Relaxed structures: C2/m SrBi2O4(100) on F-43m CdSe(110)

1 cell of SrBi2O4(100) on 1 of CdSe(110), with [010] along [1-10]; the film is strained by +1.2% and −0.4% in the plane and −0.1% along its normal. The learned potential PET-MAD placed the film on the substrate, for up to three pairs of terminations. DFT then relaxed up to 6 Å on each side of the interface, with the rest of the substrate held and the rest of the film rigid, and the same atoms of each slab alone.

The interface (8 Bi, 11 Cd, 16 O, 11 Se and 4 Sr atoms), relaxed in r2SCAN+rVV10:
50
Lattice="4.3211 0 0 0 6.1109 0 0 0 53.76" pbc="T T F"
Se 2.166 1.693 6.679
Cd 0.005 0.479 7.411
Cd 2.165 3.071 8.903
Se 0.004 4.598 9.073
Se 2.165 1.574 11.141
Cd 0.005 0.041 11.23
Cd 2.161 3.055 13.335
Se 0 4.583 13.335
Cd 0 0 15.496
Se 2.161 1.528 15.496
Cd 2.161 3.055 17.656
Se 0 4.583 17.656
Cd 0 0 19.817
Se 2.161 1.528 19.817
Cd 2.161 3.055 21.977
Se 0 4.583 21.977
Se 2.164 1.498 24.101
Cd 0.004 6.087 24.158
Cd 2.167 3.036 26.23
Se 0.007 4.567 26.333
Cd 0.011 0.128 28.366
Se 2.171 1.624 28.42
O 0.013 5.523 30.644
Bi 0.013 3.286 30.797
Bi 2.174 0.031 31.333
O 2.174 3.991 31.267
O 0.013 2.585 32.732
O 2.174 6.027 33.367
Sr 2.174 3.629 33.93
Sr 0.013 0.745 34.504
O 0.014 4.426 35.11
O 2.172 1.778 35.625
Bi 0.016 4.383 37.122
O 0.014 0.429 37.265
O 2.177 5.067 37.27
Bi 2.175 1.086 37.546
Bi 2.176 4 40.446
O 2.173 0.018 40.719
O 0.015 4.658 40.726
Bi 0.013 0.702 40.867
O 2.177 3.307 42.364
O 0.015 0.633 42.883
Sr 0.016 4.351 43.533
Sr 2.175 1.431 44.021
O 2.176 5.131 44.678
O 0.012 2.491 45.176
Bi 2.174 5.103 46.69
O 2.176 1.15 46.791
O 0.016 5.787 46.779
Bi 0.014 1.797 47.081

The strained slab of C2/m SrBi2O4(100) alone (8 Bi, 16 O and 4 Sr atoms), relaxed in r2SCAN+rVV10:
28
Lattice="4.3211 0 0 0 6.1109 0 0 0 30.24" pbc="T T F"
Bi 0.015 3.311 7.022
O 2.176 3.94 7.343
O 0.015 5.419 7.36
Bi 2.175 6.104 7.451
O 0.015 2.579 8.91
O 2.175 6.07 9.456
Sr 2.175 3.651 10.085
Sr 0.014 0.734 10.595
O 0.015 4.436 11.234
O 2.172 1.784 11.749
Bi 0.016 4.39 13.245
O 0.014 0.436 13.389
O 2.177 5.074 13.394
Bi 2.176 1.093 13.67
Bi 2.176 4.007 16.57
O 2.174 0.025 16.843
O 0.015 4.665 16.85
Bi 0.014 0.709 16.991
O 2.177 3.314 18.488
O 0.015 0.64 19.007
Sr 0.016 4.358 19.657
Sr 2.175 1.438 20.145
O 2.176 5.138 20.803
O 0.013 2.498 21.3
Bi 2.174 5.11 22.814
O 2.176 1.157 22.915
O 0.017 5.794 22.903
Bi 0.015 1.804 23.204
